Relaxed structures from a DFT study of a free-standing 1.84 nm thick (100) film of Al3Sc (Pm-3m); 9 atomic layers, both faces Al-terminated

They can include metastable forms, forms that only their symmetry keeps from distorting, and reference structures, such as a clean host or a free molecule. Many lattices were held, and may come from another functional.

A film (14 Al and 4 Sc atoms), relaxed in PBEsol:
18
Lattice="4.0866 0 0 0 4.0866 0 0 0 31.3" pbc="T T F"
Al 2.043 0 7.452
Al 0 2.043 7.452
Al 2.043 2.043 9.498
Sc 0 0 9.556
Al 2.043 0 11.569
Al 0 2.043 11.569
Sc 0 0 13.602
Al 2.043 2.043 13.602
Al 2.043 0 15.65
Al 0 2.043 15.65
Sc 0 0 17.698
Al 2.043 2.043 17.698
Al 2.043 0 19.731
Al 0 2.043 19.731
Sc 0 0 21.744
Al 2.043 2.043 21.802
Al 2.043 0 23.848
Al 0 2.043 23.848

A film (14 Al and 4 Sc atoms), relaxed in r2SCAN:
18
Lattice="4.0866 0 0 0 4.0866 0 0 0 31.3" pbc="T T F"
Al 2.043 0 7.414
Al 0 2.043 7.414
Al 2.043 2.043 9.45
Sc 0 0 9.507
Al 2.043 0 11.54
Al 0 2.043 11.54
Sc 0 0 13.592
Al 2.043 2.043 13.591
Al 2.043 0 15.65
Al 0 2.043 15.65
Sc 0 0 17.708
Al 2.043 2.043 17.709
Al 2.043 0 19.76
Al 0 2.043 19.76
Sc 0 0 21.793
Al 2.043 2.043 21.85
Al 2.043 0 23.886
Al 0 2.043 23.886
